Relaxed point defects in Cu2HgGeTe2S2 (Fmm2)

Each is one defect in a periodic cell, named by the atoms that it adds and removes. Nearby atoms may have rearranged, and its site needn't be the most stable one. Unless it was free, the lattice is the bulk crystal's, which may come from another functional.

One S vacancy (Cu12Ge6Hg6S11Te12, charge -2), loosely relaxed in r2SCAN:
47
Lattice="-4.1426 8.3323 5.6008 -4.1426 8.3323 -5.6008 -8.2853 -8.3323 0" pbc="T T T"
Cu -6.081 6.251 -5.542
S -10.586 4.086 -4.575
S -10.2 -0.018 -4.539
S -5.951 4.151 -4.538
S -6.288 8.295 -4.488
Ge -8.361 0.028 -3.198
Hg -8.386 4.237 -3.183
Ge -4.122 4.161 -3.166
Ge -8.2 8.342 -3.194
Ge -12.384 4.211 -3.089
Hg -12.423 0.051 -2.944
Te -12.394 6.391 -1.736
Te -8.014 2.032 -1.549
Te -8.274 6.398 -1.493
Te -8.124 -1.902 -1.442
Te -4.038 2.212 -1.44
Te -4.1 6.088 -1.358
Te -8.21 10.261 -1.445
Te -12.286 2.264 -1.289
Cu -10.165 -2.703 -0.241
Cu -10.034 2.534 -0.176
Cu -14.365 6.269 -0.081
Cu -1.921 1.996 0.026
Cu -10.451 6.293 -0.048
Cu -10.413 10.459 -0.021
Cu -6.266 6.284 0.075
Cu -6.168 10.396 0.125
Cu -6.071 -2.095 0.193
Cu -6.049 2.072 0.186
S -10.651 8.37 1.038
S -6.419 12.557 1.039
S -5.873 -0.006 1.12
S -6.49 4.168 1.06
S -10.155 4.308 1.147
S -6.353 8.318 1.14
S -10.101 -4.365 1.216
Hg -9.51 0.179 1.19
Ge -4.153 8.278 2.001
Ge -8.314 4.098 2.502
Hg -8.539 8.274 2.577
Hg -12.594 4.107 2.66
Hg -4.446 4.226 2.724
Te -8.226 1.969 3.938
Te -12.356 1.765 4.043
Te -4.085 6.539 4.089
Te -8.199 6.06 4.209
Cu -10.246 2.042 5.524

One Te vacancy (Cu12Ge6Hg6S12Te11, charge -2), loosely relaxed in r2SCAN:
47
Lattice="-4.1426 8.3323 5.6008 -4.1426 8.3323 -5.6008 -8.2853 -8.3323 0" pbc="T T T"
Cu -10.26 2.15 -5.313
S -10.142 0.016 -4.53
Ge -4.154 4.175 -3.337
Ge -8.363 8.417 -3.3
Ge -8.264 -0.157 -3.21
Ge -12.455 4.237 -3.203
Hg -8.324 4.152 -3.051
Hg -4.318 8.345 -3.045
Te -8.203 -2.361 -1.856
Te -4.003 2.242 -1.58
Te -8.259 6.476 -1.554
Te -8.326 10.392 -1.584
Te -8.202 1.855 -1.546
Te -12.429 2.288 -1.498
Te -4.051 6.06 -1.53
Te -12.379 6.154 -1.46
Cu -10.108 -2.111 -0.168
Cu -6.29 -2.045 -0.161
Cu -10.296 2.109 -0.069
Cu -6.102 2.057 -0.068
Cu -6.152 6.205 -0.066
Cu -10.438 10.444 -0.072
Cu -10.288 6.216 0.039
Cu -14.507 6.258 0.02
Cu -6.276 10.435 0.005
Cu -2.121 2.237 0.199
S -10.528 -0.046 0.802
S -6.068 8.289 0.9
S -6.059 -0.027 0.958
S -2.314 0.08 0.961
S -10.117 4.135 1.005
S -6.398 4.132 0.966
S -10.565 8.346 0.977
S -10.198 12.525 0.984
S -6.466 12.512 1.003
S -10.196 -4.05 1.129
S -6.429 -4.071 1.063
Ge -12.443 0.557 2.189
Ge -8.299 4.168 2.292
Hg -8.549 -0.032 2.41
Hg -8.292 8.31 2.382
Hg -4.4 4.517 2.685
Te -8.417 2.233 4.038
Te -8.228 6.091 4.057
Te -4.059 6.844 4.069
Hg -12.362 2.57 4.248
Cu -6.11 6.298 5.521

One Te vacancy (Cu12Ge6Hg6S12Te11, charge -1, atomic moments summing to 0.8 μB), loosely relaxed in r2SCAN:
47
Lattice="-4.1426 8.3323 5.6008 -4.1426 8.3323 -5.6008 -8.2853 -8.3323 0" pbc="T T T"
Cu -10.251 2.156 -5.307
S -10.145 0.015 -4.526
Ge -4.17 4.176 -3.336
Ge -8.349 8.398 -3.287
Ge -8.258 -0.144 -3.224
Ge -12.442 4.248 -3.203
Hg -8.315 4.139 -3.073
Hg -4.33 8.361 -3.042
Te -8.261 -2.323 -1.793
Te -3.99 2.232 -1.588
Te -8.272 6.447 -1.555
Te -8.297 10.36 -1.564
Te -8.174 1.863 -1.545
Te -12.396 2.295 -1.507
Te -4.058 6.078 -1.544
Te -12.4 6.17 -1.465
Cu -6.313 -2.01 -0.182
Cu -10.17 -2.07 -0.091
Cu -6.073 2.062 -0.069
Cu -10.249 2.154 -0.083
Cu -6.155 6.199 -0.067
Cu -10.424 10.44 -0.08
Cu -10.301 6.213 0.033
Cu -14.53 6.254 0.035
Cu -6.216 10.448 0.009
Cu -2.114 2.234 0.189
S -10.528 0.013 0.821
S -6.035 8.294 0.886
S -6.435 -4.062 1.045
S -6.045 -0.018 0.967
S -2.312 0.078 0.958
S -6.404 4.134 0.963
S -10.13 4.151 1.027
S -10.566 8.344 0.977
S -10.208 12.527 0.973
S -6.482 12.513 1.005
S -10.175 -4.059 1.108
Ge -12.452 0.466 2.232
Ge -8.303 4.173 2.303
Hg -8.261 8.335 2.348
Hg -8.511 -0.022 2.417
Hg -4.41 4.442 2.674
Te -8.408 2.228 4.044
Te -8.268 6.132 4.04
Te -4.083 6.766 4.063
Hg -12.362 2.501 4.208
Cu -6.171 6.294 5.507

One interstitial Te atom (Cu12Ge6Hg6S12Te13, charge -3, atomic moments summing to 0.7 μB), loosely relaxed in r2SCAN:
49
Lattice="-4.1426 8.3323 5.6008 -4.1426 8.3323 -5.6008 -8.2853 -8.3323 0" pbc="T T T"
Cu -5.835 6.391 -5.367
Cu -10.486 2.164 -5.23
S -6.145 8.527 -4.57
S -10.186 -0.003 -4.477
Ge -8.398 8.272 -3.393
Hg -8.381 4.257 -3.297
Ge -8.336 0.039 -3.198
Ge -4.014 4.074 -3.15
Ge -12.737 4.16 -3.094
Hg -4.198 8.336 -3.059
Te -8.257 2.064 -1.601
Te -8.096 -1.897 -1.51
Te -4.056 2.026 -1.521
Te -12.397 6.132 -1.457
Te -3.886 6.108 -1.534
Te -8.211 6.383 -1.459
Te -12.488 2.227 -1.435
Te -8.3 10.16 -1.442
Te -4.255 -2.307 -0.083
Cu -6.027 6.397 -0.126
Cu -10.158 -1.999 0.044
Cu -10.334 2.127 -0.032
Cu -6.184 2.094 -0.03
Cu -1.983 2.199 -0.03
Cu -10.274 6.312 0.012
Cu -10.37 10.515 0.015
Cu -14.399 6.267 0.097
Cu -6.253 10.409 0.071
Cu -6.649 -1.773 0.581
S -5.919 4.255 0.685
S -10.3 -4.104 1.026
S -10.541 0.06 1.032
S -10.449 4.217 0.958
S -10.682 8.376 0.976
S -5.933 8.365 1.02
S -9.905 12.537 1.099
S -6.351 12.495 1.057
S -6.828 -4.081 1.169
S -6.486 0.333 1.369
Ge -8.398 3.379 1.816
Ge -12.426 0.015 2.37
Hg -12.469 4.179 2.485
Hg -8.619 8.118 2.542
Hg -4.273 4.013 2.553
Te -7.425 5.663 2.905
Hg -8.72 0.248 2.975
Te -12.327 1.962 4.101
Te -3.985 6.374 4.084
Te -8.475 2.514 4.469

One interstitial Cu atom (Cu13Ge6Hg6S12Te12, charge +1), loosely relaxed in r2SCAN:
49
Lattice="-4.1426 8.3323 5.6008 -4.1426 8.3323 -5.6008 -8.2853 -8.3323 0" pbc="T T T"
Cu -10.307 2.076 -5.497
S -10.165 -0.018 -4.528
Ge -12.709 4.131 -3.286
Ge -8.26 8.421 -3.291
Ge -8.3 -0.015 -3.248
Ge -4.071 4.177 -3.238
Hg -7.713 4.109 -3.053
Hg -4.361 8.361 -3.109
Cu -10.054 5.371 -2.744
Te -12.422 6.117 -1.595
Te -8.193 -1.901 -1.471
Te -8.266 1.934 -1.515
Te -4.172 2.244 -1.531
Te -12.414 2.259 -1.526
Te -4.104 6.129 -1.53
Te -8.132 6.499 -1.525
Te -8.197 10.323 -1.529
Cu -2.056 2.13 -0.114
Cu -10.285 6.203 -0.104
Cu -10.287 10.375 -0.065
Cu -10.315 -2.069 -0.048
Cu -6.234 2.039 0.045
Cu -10.338 2.158 -0.015
Cu -6.149 10.383 0.025
Cu -14.433 6.262 0.071
Cu -6.08 6.252 0.136
Cu -6.172 -2.058 0.177
S -10.668 0.042 0.922
S -2.288 0.044 0.913
S -10.612 8.294 0.925
S -9.995 12.496 0.896
S -10.354 -4.164 0.952
S -10.182 4.189 1.019
S -6.516 4.158 0.988
S -6.379 12.492 0.989
S -6.618 -4.151 1.089
S -6.019 0.019 1.108
S -6.069 8.327 1.093
Ge -8.356 4.212 2.39
Ge -4.199 8.383 2.369
Hg -12.536 4.215 2.539
Hg -4.406 4.22 2.497
Hg -8.551 8.304 2.534
Hg -8.703 0.114 2.569
Te -12.346 1.972 4.111
Te -8.272 2.303 4.142
Te -4.018 6.441 4.064
Te -8.254 6.106 4.165
Cu -6.096 6.289 5.536

One interstitial Hg atom (Cu12Ge6Hg7S12Te12, charge +2), loosely relaxed in r2SCAN:
49
Lattice="-4.1426 8.3323 5.6008 -4.1426 8.3323 -5.6008 -8.2853 -8.3323 0" pbc="T T T"
Cu -6.124 6.15 -5.508
Cu -10.3 2.076 -5.42
S -10.163 0.001 -4.502
S -6.099 4.06 -4.515
S -10.592 4.153 -4.546
S -6.227 8.253 -4.55
Ge -4.247 4.112 -3.188
Ge -8.017 8.282 -3.167
Ge -8.349 -0.027 -3.121
Ge -12.428 4.11 -3.138
Hg -12.408 0.036 -2.959
Hg -8.434 4.096 -3.045
Te -3.952 2.218 -1.452
Te -4.133 6.053 -1.486
Te -8.281 6.35 -1.48
Te -8.195 10.217 -1.461
Te -8.259 -1.969 -1.394
Te -8.032 1.909 -1.395
Te -12.503 6.05 -1.375
Te -12.296 2.259 -1.328
Cu -10.065 2.804 -0.271
Cu -6.145 -2.112 0.045
Cu -1.859 1.963 0.047
Cu -10.36 6.284 0.044
Cu -6.203 6.272 -0.004
Cu -10.358 -2.362 0.068
Cu -5.943 2.111 0.136
Cu -10.255 10.344 0.096
Cu -6.157 10.371 0.067
Cu -14.568 6.284 0.158
S -11.113 -0.348 0.817
S -5.7 -0.019 1.009
S -6.332 4.195 1.013
S -6.556 12.488 1.005
S -10.11 -4.357 1.12
S -10.657 8.317 1.073
S -6.285 8.289 1.074
S -10.095 4.364 1.267
Hg -9.728 1.237 2.041
Ge -8.137 4.329 2.399
Ge -4.484 8.166 2.397
Hg -4.175 4.109 2.526
Hg -8.584 8.351 2.581
Hg -12.967 4.134 2.742
Hg -7.258 -0.253 2.934
Te -12.293 1.838 4.04
Te -8.219 2.293 4.088
Te -4.135 6.313 4.148
Te -8.189 6.153 4.203

One interstitial Hg atom (Cu12Ge6Hg7S12Te12, charge +1, atomic moments summing to 0.7 μB), loosely relaxed in r2SCAN:
49
Lattice="-4.1426 8.3323 5.6008 -4.1426 8.3323 -5.6008 -8.2853 -8.3323 0" pbc="T T T"
Cu -10.231 2.063 -5.481
Cu -6.143 6.158 -5.476
S -10.601 4.126 -4.558
S -10.162 -0.014 -4.513
S -6.035 4.089 -4.474
S -6.23 8.249 -4.528
Ge -4.201 4.121 -3.157
Ge -8.046 8.294 -3.167
Ge -8.355 -0.015 -3.117
Ge -12.424 4.082 -3.134
Hg -8.418 4.108 -3.094
Hg -12.361 -0.001 -2.958
Te -8.316 6.354 -1.504
Te -8.277 -1.952 -1.367
Te -8.02 1.943 -1.424
Te -3.957 2.208 -1.422
Te -4.141 6.037 -1.446
Te -12.512 6.081 -1.443
Te -8.167 10.219 -1.436
Te -12.281 2.227 -1.316
Cu -10.071 2.898 -0.337
Cu -1.815 1.91 -0.009
Cu -6.272 6.268 -0.014
Cu -10.403 6.375 -0.004
Cu -10.357 -2.474 0.104
Cu -6.156 -2.116 0.064
Cu -14.562 6.268 0.132
Cu -6.135 10.368 0.103
Cu -5.955 2.126 0.169
Cu -10.203 10.382 0.156
S -11.202 -0.502 0.812
S -5.746 -0.021 1.046
S -6.386 4.2 1.03
S -6.502 12.487 1.041
S -10.104 -4.443 1.135
S -6.309 8.279 1.096
S -10.649 8.353 1.102
S -10.126 4.46 1.219
Hg -9.665 1.334 1.735
Ge -8.209 4.282 2.428
Ge -4.468 8.112 2.384
Hg -4.23 4.09 2.522
Hg -8.562 8.331 2.602
Hg -12.867 4.121 2.76
Hg -7.404 -0.051 2.951
Te -12.226 1.792 4.011
Te -8.138 2.33 4.221
Te -8.205 6.13 4.223
Te -4.164 6.284 4.17

One interstitial Ge atom (Cu12Ge7Hg6S12Te12, charge +2), relaxed in r2SCAN:
49
Lattice="-4.1426 8.3323 5.6008 -4.1426 8.3323 -5.6008 -8.2853 -8.3323 0" pbc="T T T"
Cu -10.329 2.036 -5.463
Cu -6.16 6.207 -5.526
S -6.005 4.14 -4.529
S -10.207 -0.034 -4.442
Ge -12.438 4.115 -3.253
Ge -8.293 -0.009 -3.168
Ge -4.147 4.192 -3.221
Ge -8.128 8.324 -3.241
Hg -8.37 4.102 -3.063
Hg -4.379 8.334 -2.915
Te -4.044 2.252 -1.529
Te -12.337 6.071 -1.503
Te -8.32 6.384 -1.547
Te -8.258 10.281 -1.535
Te -8.285 -1.922 -1.432
Te -8.249 1.907 -1.426
Te -12.33 2.267 -1.433
Te -4.073 6.069 -1.435
Cu -6.143 -2.137 -0.068
Cu -6.243 6.228 -0.093
Cu -6.191 10.407 -0.05
Cu -6.109 2.095 -0.045
Cu -2.016 2.097 0.031
Cu -14.466 6.27 0.037
Cu -10.292 2.028 0.142
Cu -10.31 6.21 0.139
Cu -10.301 10.413 0.059
Cu -10.334 -2.029 0.153
S -5.753 -0.034 0.875
S -6.436 4.158 0.946
S -6.226 8.301 0.916
S -10.141 -4.184 1.037
S -6.43 -4.184 0.996
S -2.177 -0.006 0.979
S -10.636 8.319 0.994
S -6.458 12.495 0.963
S -10.149 4.138 1.072
S -10.725 0.003 1.18
Ge -8.271 4.201 2.317
Ge -4.471 8.337 2.287
Hg -4.24 4.126 2.404
Hg -12.611 4.261 2.492
Hg -8.517 8.339 2.516
Hg -7.345 0.051 2.743
Ge -10.178 -0.009 3.819
Te -12.426 1.951 4.041
Te -4.18 6.382 4.03
Te -8.237 2.298 4.116
Te -8.187 6.095 4.084

S in place of one Ge atom (Cu12Ge5Hg6S13Te12, charge +1, atomic moments summing to 0.8 μB), loosely relaxed in r2SCAN:
48
Lattice="-4.1426 8.3323 5.6008 -4.1426 8.3323 -5.6008 -8.2853 -8.3323 0" pbc="T T T"
Cu -10.231 2.094 -5.459
Cu -6.232 6.21 -5.485
S -6.446 8.335 -4.555
S -10.147 -0.02 -4.487
Ge -8.277 -0.028 -3.21
Ge -4.163 4.13 -3.18
Ge -12.47 4.23 -3.203
Hg -8.403 4.187 -3.203
Ge -8.33 8.367 -3.217
Hg -4.325 8.352 -2.98
Te -8.141 -2.049 -1.595
Te -8.128 1.993 -1.573
Te -8.378 6.377 -1.551
Te -8.29 10.376 -1.565
Te -4.08 2.164 -1.497
Te -12.36 2.298 -1.476
Te -4.082 6.08 -1.465
Te -12.414 6.185 -1.491
Cu -10.192 -2.089 -0.076
Cu -10.183 2.092 -0.084
Cu -6.283 6.261 -0.084
Cu -6.219 10.359 -0.054
Cu -6.126 -2.007 -0.004
Cu -6.142 2.062 0.04
Cu -10.31 10.384 0.005
Cu -2.036 2.121 0.079
Cu -14.427 6.227 0.11
Cu -10.374 6.221 0.073
S -10.272 0.002 0.666
S -6.276 8.304 0.793
S -10.168 -4.129 1.046
S -6.492 -4.123 0.978
S -10.128 4.124 1.024
S -6.463 4.176 0.967
S -10.576 8.323 1.033
S -10.129 12.446 1.049
S -6.456 12.448 1.008
S -6.015 0.007 1.063
Hg -8.212 8.34 2.32
Hg -8.587 0.03 2.422
Hg -12.523 4 2.443
Ge -8.297 4.167 2.403
Hg -4.318 4.302 2.454
S -4.302 8.309 2.797
Te -8.241 2.201 4.097
Te -8.213 6.157 4.079
Te -12.343 1.885 4.286
Te -4.116 6.416 4.285

Te in place of one Cu atom (Cu11Ge6Hg6S12Te13, charge +3), loosely relaxed in r2SCAN:
48
Lattice="-4.1426 8.3323 5.6008 -4.1426 8.3323 -5.6008 -8.2853 -8.3323 0" pbc="T T T"
Cu -6.153 6.209 -5.527
Te -10.308 1.948 -5.262
S -5.956 4.152 -4.524
Ge -4.092 4.139 -3.251
Ge -12.502 4.265 -3.262
Ge -8.175 -0.085 -3.222
Ge -8.472 8.377 -3.229
Hg -8.51 4.213 -3.087
Hg -4.79 8.208 -2.987
Te -12.316 2.201 -1.706
Te -8.222 1.945 -1.582
Te -8.228 -1.947 -1.476
Te -4.087 2.25 -1.5
Te -12.291 6.082 -1.466
Te -4.007 6.07 -1.525
Te -8.187 6.443 -1.526
Te -8.171 10.315 -1.525
Cu -6.131 -1.736 -0.106
Cu -10.315 2.097 -0.097
Cu -14.396 5.934 -0.098
Cu -6.05 10.299 -0.061
Cu -6.203 2.174 -0.028
Cu -10.2 6.218 0.007
Cu -6.082 6.277 -0.022
Cu -10.294 -2.033 0.058
Cu -10.142 10.413 0.093
Cu -2.171 2.174 0.16
S -2.514 0.007 0.941
S -6.496 -3.724 0.972
S -10.589 0.065 0.971
S -10.185 4.116 0.985
S -6.511 4.216 0.96
S -10.493 8.293 0.989
S -5.987 8.29 1.05
S -6.346 12.318 1.018
S -10.227 -4.086 1.08
S -6.165 0.169 1.066
S -14.177 7.86 1.072
Ge -8.355 4.225 2.346
Hg -12.401 4.251 2.408
Ge -4.146 8.278 2.369
Hg -8.601 -0.083 2.547
Hg -4.444 4.225 2.53
Hg -8.371 8.33 2.527
Te -12.627 1.965 4.14
Te -7.968 2.21 4.05
Te -8.193 6.105 4.12
Te -4.089 6.402 4.151

Te in place of one Cu atom (Cu11Ge6Hg6S12Te13, charge +1), loosely relaxed in r2SCAN:
48
Lattice="-4.1426 8.3323 5.6008 -4.1426 8.3323 -5.6008 -8.2853 -8.3323 0" pbc="T T T"
Te -9.94 2.862 -4.836
Ge -8.251 8.252 -3.301
Ge -8.282 -0.118 -3.218
Ge -4.041 4.107 -3.237
Ge -12.822 4.362 -3.198
Hg -4.249 8.36 -3.196
Hg -7.868 3.903 -3.045
Te -12.322 2.308 -1.662
Te -8.353 6.242 -1.66
Te -4.159 6.117 -1.605
Te -8.134 10.173 -1.556
Te -8.285 -2.024 -1.514
Te -4.051 2.22 -1.478
Te -8.13 1.732 -1.371
Te -12.478 6.235 -1.424
Cu -6.298 6.284 -0.165
Cu -10.414 -2.137 -0.076
Cu -6.204 -1.626 -0.122
Cu -1.892 2.037 -0.111
Cu -6.053 10.35 -0.09
Cu -10.296 2.055 -0.036
Cu -10.333 6.154 0.001
Cu -10.149 10.286 0.008
Cu -10.251 14.498 -0.016
Cu -6.034 2.185 0.136
Cu -14.5 6.119 0.118
S -2.27 -0.068 0.913
S -10.806 -0.041 0.862
S -2.066 4.111 0.936
S -6.51 4.262 0.944
S -6.136 8.277 0.943
S -9.954 12.388 0.943
S -10.213 4.093 1.019
S -14.208 8.184 1.017
S -10.555 8.236 0.992
S -6.352 12.379 1.012
S -6.022 0.181 1.196
S -6.728 -3.289 1.415
Ge -8.357 4.25 2.315
Ge -4.351 8.259 2.317
Hg -4.41 4.045 2.455
Hg -8.405 8.34 2.495
Hg -12.541 3.986 2.618
Hg -9.125 0.085 2.72
Te -8.028 2.264 4.023
Te -4.088 6.29 4.007
Te -12.171 1.737 4.108
Te -8.246 6.125 4.148

Te in place of one Cu atom (Cu11Ge6Hg6S12Te13, charge +2, atomic moments summing to 0.7 μB), loosely relaxed in r2SCAN:
48
Lattice="-4.1426 8.3323 5.6008 -4.1426 8.3323 -5.6008 -8.2853 -8.3323 0" pbc="T T T"
Te -10.403 1.933 -4.769
Ge -4.094 4.137 -3.266
Ge -12.543 4.332 -3.251
Ge -8.447 8.383 -3.282
Ge -8.103 -0.155 -3.183
Hg -8.192 4.153 -3.047
Hg -4.843 8.207 -2.986
Te -12.337 2.225 -1.719
Te -8.226 6.445 -1.568
Te -8.197 10.325 -1.568
Te -8.18 -2.037 -1.459
Te -8.241 1.871 -1.537
Te -4.142 2.269 -1.505
Te -4.025 6.078 -1.534
Te -12.339 6.151 -1.456
Cu -6.107 -1.801 -0.056
Cu -10.361 2.072 -0.08
Cu -14.425 5.989 -0.072
Cu -6.136 6.28 -0.068
Cu -6.119 10.306 -0.084
Cu -10.287 -2.046 0.019
Cu -6.227 2.172 0.015
Cu -2.073 2.176 -0.044
Cu -10.222 6.227 -0.007
Cu -10.221 10.426 -0.035
Cu -10.3 14.561 0.033
S -2.493 0.039 0.878
S -10.148 4.119 0.944
S -10.233 -4.112 1.019
S -10.604 0.025 0.963
S -6.491 4.233 0.96
S -10.477 8.305 0.966
S -5.993 8.295 0.999
S -6.36 12.333 0.999
S -10.079 12.486 1.003
S -6.496 -3.747 1.106
S -6.168 0.141 1.073
S -14.174 7.804 1.258
Ge -8.333 4.201 2.345
Hg -12.374 4.167 2.389
Ge -4.165 8.299 2.355
Hg -4.351 4.237 2.453
Hg -8.321 8.366 2.496
Hg -8.64 0.055 2.618
Te -12.442 1.937 4.07
Te -8.202 6.13 4.084
Te -4.09 6.403 4.121
Te -8.19 2.305 4.153

Te in place of one Hg atom (Cu12Ge6Hg5S12Te13, charge +2), relaxed in r2SCAN:
48
Lattice="-4.1426 8.3323 5.6008 -4.1426 8.3323 -5.6008 -8.2853 -8.3323 0" pbc="T T T"
Cu -6.175 6.267 -5.568
S -6.016 4.183 -4.569
Ge -8.186 0 -3.283
Ge -12.427 4.142 -3.251
Ge -4.166 4.211 -3.281
Ge -8.536 8.349 -3.249
Te -4.76 8.311 -3.232
Hg -8.504 4.208 -3.084
Te -8.239 -1.938 -1.56
Te -8.196 1.95 -1.567
Te -12.291 2.142 -1.505
Te -4.114 2.341 -1.485
Te -3.987 6.174 -1.484
Te -8.168 6.441 -1.537
Te -8.154 10.252 -1.519
Te -12.312 6.019 -1.442
Cu -6.195 -2.055 -0.035
Cu -10.205 2.044 0.019
Cu -6.19 2.068 0.007
Cu -2.023 2.154 -0.005
Cu -10.204 6.239 0.007
Cu -14.371 6.276 0.03
Cu -6.073 6.271 0.041
Cu -10.226 10.437 -0.036
Cu -10.201 -2.102 0.096
Cu -14.377 10.391 0.058
Cu -6.053 10.393 0.083
S -2.776 0.04 0.717
S -6.441 -4.159 0.957
S -10.58 -0.019 1.046
S -6.217 -0.007 1.015
S -10.163 4.119 1.022
S -6.471 4.169 0.966
S -14.118 8.326 0.987
S -10.46 8.334 0.985
S -6.428 12.489 0.98
S -10.166 -4.171 1.101
S -6.003 8.313 1.081
Ge -8.324 4.134 2.364
Ge -4.163 8.339 2.428
Hg -12.523 4.133 2.492
Hg -8.456 -0.057 2.566
Hg -4.479 4.192 2.622
Hg -8.368 8.376 2.561
Te -8.206 2.212 4.12
Te -8.245 6.078 4.089
Te -12.345 1.946 4.157
Te -4.068 6.423 4.163

Te in place of one Hg atom (Cu12Ge6Hg5S12Te13, charge +1, atomic moments summing to 0.8 μB), loosely relaxed in r2SCAN:
48
Lattice="-4.1426 8.3323 5.6008 -4.1426 8.3323 -5.6008 -8.2853 -8.3323 0" pbc="T T T"
Cu -6.178 6.275 -5.534
S -6.011 4.184 -4.562
Ge -8.167 0 -3.287
Ge -4.163 4.206 -3.261
Ge -8.546 8.355 -3.275
Ge -12.412 4.145 -3.248
Te -4.873 8.293 -3.199
Hg -8.497 4.196 -3.075
Te -8.229 -1.934 -1.565
Te -8.189 1.937 -1.559
Te -8.162 6.449 -1.552
Te -12.306 2.159 -1.508
Te -4.09 2.334 -1.477
Te -3.999 6.144 -1.47
Te -8.15 10.253 -1.534
Te -12.309 6.017 -1.446
Cu -6.185 -2.058 -0.052
Cu -10.219 2.046 0.009
Cu -6.176 2.06 0.002
Cu -1.978 2.174 -0.005
Cu -10.197 6.234 -0.004
Cu -14.371 6.285 0.03
Cu -6.077 6.261 0.046
Cu -10.219 10.446 -0.044
Cu -10.199 -2.109 0.087
Cu -14.353 10.383 0.076
Cu -6.061 10.413 0.082
S -2.812 0.061 0.665
S -6.431 -4.161 0.956
S -10.591 -0.023 1.034
S -6.246 -0.016 1.017
S -10.158 4.119 1.017
S -6.474 4.161 0.969
S -14.115 8.321 1.017
S -10.441 8.337 0.977
S -6.436 12.505 0.983
S -10.151 -4.167 1.11
S -6.006 8.321 1.078
Ge -8.325 4.122 2.361
Ge -4.164 8.343 2.418
Hg -12.54 4.132 2.499
Hg -8.479 -0.064 2.567
Hg -4.491 4.209 2.636
Hg -8.373 8.37 2.578
Te -12.31 1.942 4.148
Te -8.194 2.207 4.113
Te -8.23 6.06 4.082
Te -4.07 6.444 4.169

Cu in place of one S atom (Cu13Ge6Hg6S11Te12, charge +1), loosely relaxed in r2SCAN:
48
Lattice="-4.1426 8.3323 5.6008 -4.1426 8.3323 -5.6008 -8.2853 -8.3323 0" pbc="T T T"
S -10.246 -0.034 -4.597
S -6.04 4.189 -4.556
S -6.367 8.277 -4.599
Ge -8.42 0.039 -3.216
Ge -12.383 4.082 -3.23
Ge -4.195 4.2 -3.2
Ge -8.191 8.326 -3.204
Hg -8.398 4.191 -3.101
Hg -4.2 8.314 -3.124
Te -4.069 2.246 -1.512
Te -12.512 6.066 -1.545
Te -8.323 6.415 -1.482
Te -8.271 10.255 -1.473
Te -8.259 -1.844 -1.398
Te -8.182 1.953 -1.439
Te -12.452 2.164 -1.391
Te -4.181 6.132 -1.392
Cu -10.296 -2.542 -0.155
Cu -10.264 2.516 -0.243
Cu -6.133 -2.129 0.025
Cu -10.906 -0.02 0.032
Cu -1.974 1.997 -0.032
Cu -14.636 6.262 -0.038
Cu -10.459 6.295 -0.02
Cu -10.396 10.468 0.024
Cu -10.297 14.553 -0.033
Cu -6.085 2.112 0.051
Cu -6.297 6.319 0.068
Cu -6.269 10.402 0.151
S -6.412 -4.226 0.984
S -5.853 -0.02 0.969
S -6.516 4.176 0.979
S -10.704 8.37 1.023
S -6.503 12.544 1.024
S -10.121 -4.363 1.113
S -10.251 4.286 1.107
S -6.152 8.337 1.119
Ge -12.296 0.006 1.988
Ge -8.352 4.192 2.347
Hg -8.539 8.347 2.513
Hg -7.699 0.004 2.7
Hg -12.713 4.189 2.671
Hg -4.46 4.185 2.651
Te -4.153 6.537 3.947
Te -12.399 1.818 3.956
Te -8.336 2.258 4.088
Te -8.24 6.109 4.084
Cu -10.444 2.02 5.58

Cu in place of one S atom (Cu13Ge6Hg6S11Te12, charge -1), loosely relaxed in r2SCAN:
48
Lattice="-4.1426 8.3323 5.6008 -4.1426 8.3323 -5.6008 -8.2853 -8.3323 0" pbc="T T T"
S -10.219 -0.033 -4.554
S -10.516 4.089 -4.55
S -6.292 8.232 -4.556
Ge -8.376 0.011 -3.197
Hg -8.237 4.189 -3.203
Ge -4.147 4.358 -3.155
Ge -8.198 8.292 -3.221
Ge -12.302 4.193 -3.081
Hg -4.191 8.42 -3.033
Te -12.396 6.388 -1.743
Te -8.089 1.983 -1.522
Te -8.268 6.368 -1.499
Te -8.152 10.225 -1.487
Te -8.123 -1.92 -1.43
Te -3.998 2.368 -1.429
Te -12.263 2.235 -1.264
Te -4.056 6.315 -1.128
Cu -10.108 -2.695 -0.132
Cu -14.395 6.265 -0.11
Cu -10.453 6.251 -0.056
Cu -1.877 1.968 0.028
Cu -10.074 2.203 0.027
Cu -10.282 10.375 -0.013
Cu -10.254 14.502 -0.004
Cu -6.046 2.072 0.1
Cu -6.312 6.338 0.126
Cu -6.158 10.417 0.133
Cu -6.057 -2.111 0.179
Cu -10.949 -0.252 0.277
S -6.537 4.177 1.024
S -10.654 8.326 1.038
S -10.109 12.425 0.99
S -6.439 12.578 1.001
S -5.874 -0.004 1.092
S -10.193 4.219 1.09
S -10.022 -4.424 1.24
S -6.381 8.38 1.185
Hg -9.057 0.421 1.831
Ge -4.259 8.254 2.038
Ge -8.355 4.17 2.453
Hg -12.634 4.144 2.589
Hg -4.521 4.162 2.68
Hg -8.63 8.434 2.672
Te -12.335 1.791 3.967
Te -4.092 6.494 4.021
Te -8.197 2.147 4.063
Te -8.223 6.12 4.153
Cu -10.292 2.042 5.551
